Relaxed crystal structures

LuIrSi (Pnma), relaxed in r2SCAN+rVV10:
{"group": "Pnma", "cell": {"a": 6.642, "b": 4.131, "c": 7.367}, "sites": [["Lu", "4c", 0.0067, 0.25, 0.187], ["Ir", "4c", 0.1584, 0.25, 0.5639], ["Si", "4c", 0.2941, 0.25, 0.8853]]}

LuIrC (P42/mmc), relaxed in r2SCAN+rVV10:
{"group": "P4_2/mmc", "cell": {"a": 3.802, "c": 6.354}, "sites": [["Lu", "2e", 0, 0, 0.25], ["Ir", "2b", 0.5, 0.5, 0], ["C", "2c", 0, 0.5, 0]]}

Lu5Zn2N5 (I4/mmm), relaxed in r2SCAN+rVV10:
{"group": "I4/mmm", "cell": {"a": 3.335, "c": 28.889}, "sites": [["Lu", "2a", 0, 0, 0], ["Lu", "4e", 0, 0, 0.4192], ["Lu", "4e", 0, 0, 0.1615], ["N", "2b", 0, 0, 0.5], ["N", "4e", 0, 0, 0.0823], ["N", "4e", 0, 0, 0.3386], ["Zn", "4e", 0, 0, 0.2685]]}

Lu5Hg2N5 (I4/mmm), relaxed in r2SCAN+rVV10:
{"group": "I4/mmm", "cell": {"a": 3.302, "c": 34.928}, "sites": [["Lu", "2a", 0, 0, 0], ["Lu", "4e", 0, 0, 0.4321], ["Lu", "4e", 0, 0, 0.1353], ["N", "2b", 0, 0, 0.5], ["N", "4e", 0, 0, 0.0684], ["N", "4e", 0, 0, 0.3671], ["Hg", "4e", 0, 0, 0.2831]]}

Lu2Te7 (C2/m), relaxed in r2SCAN+rVV10:
{"group": "C2/m", "cell": {"a": 33.969, "b": 4.216, "c": 8.638, "beta": 103.44}, "sites": [["Lu", "4i", 0.1891, 0, 0.0689], ["Lu", "4i", 0.1895, 0, 0.5695], ["Te", "4i", 0.0032, 0, 0.3547], ["Te", "4i", 0.1138, 0, 0.2491], ["Te", "4i", 0.1155, 0, 0.7509], ["Te", "4i", 0.2833, 0, 0.1556], ["Te", "4i", 0.2838, 0, 0.6562], ["Te", "4i", 0.3863, 0, 0.5], ["Te", "4i", 0.3867, 0, 0.0015]]}

Lu2NiCO2 (Immm), relaxed in r2SCAN+rVV10:
{"group": "Immm", "cell": {"a": 3.672, "b": 3.707, "c": 11.929}, "sites": [["Lu", "4i", 0, 0, 0.3442], ["Ni", "2a", 0, 0, 0], ["C", "2d", 0.5, 0, 0.5], ["O", "4j", 0.5, 0, 0.2408]]}

Lu2PtCO2 (Immm), relaxed in r2SCAN+rVV10:
{"group": "Immm", "cell": {"a": 3.681, "b": 3.843, "c": 12.074}, "sites": [["Lu", "4i", 0, 0, 0.3401], ["Pt", "2a", 0, 0, 0], ["C", "2d", 0.5, 0, 0.5], ["O", "4j", 0.5, 0, 0.2411]]}

Lu2RuCF2 (Immm), relaxed in r2SCAN+rVV10:
{"group": "Immm", "cell": {"a": 3.431, "b": 3.865, "c": 12.624}, "sites": [["Lu", "4i", 0, 0, 0.3678], ["Ru", "2a", 0, 0, 0], ["C", "2d", 0.5, 0, 0.5], ["F", "4j", 0.5, 0, 0.2428]]}

Lu2FeCF2 (Immm), relaxed in r2SCAN+rVV10:
{"group": "Immm", "cell": {"a": 3.52, "b": 3.696, "c": 12.525}, "sites": [["Lu", "4i", 0, 0, 0.3701], ["Fe", "2a", 0, 0, 0], ["C", "2d", 0.5, 0, 0.5], ["F", "4j", 0.5, 0, 0.2412]]}

Lu2OsCF2 (Immm), relaxed in r2SCAN+rVV10:
{"group": "Immm", "cell": {"a": 3.413, "b": 3.862, "c": 12.739}, "sites": [["Lu", "4i", 0, 0, 0.3672], ["Os", "2a", 0, 0, 0], ["C", "2d", 0.5, 0, 0.5], ["F", "4j", 0.5, 0, 0.2442]]}

Lu2RuCF2 (Immm), relaxed in r2SCAN:
{"group": "Immm", "cell": {"a": 3.45, "b": 3.872, "c": 12.668}, "sites": [["Lu", "4i", 0, 0, 0.3682], ["Ru", "2a", 0, 0, 0], ["C", "2d", 0.5, 0, 0.5], ["F", "4j", 0.5, 0, 0.2432]]}
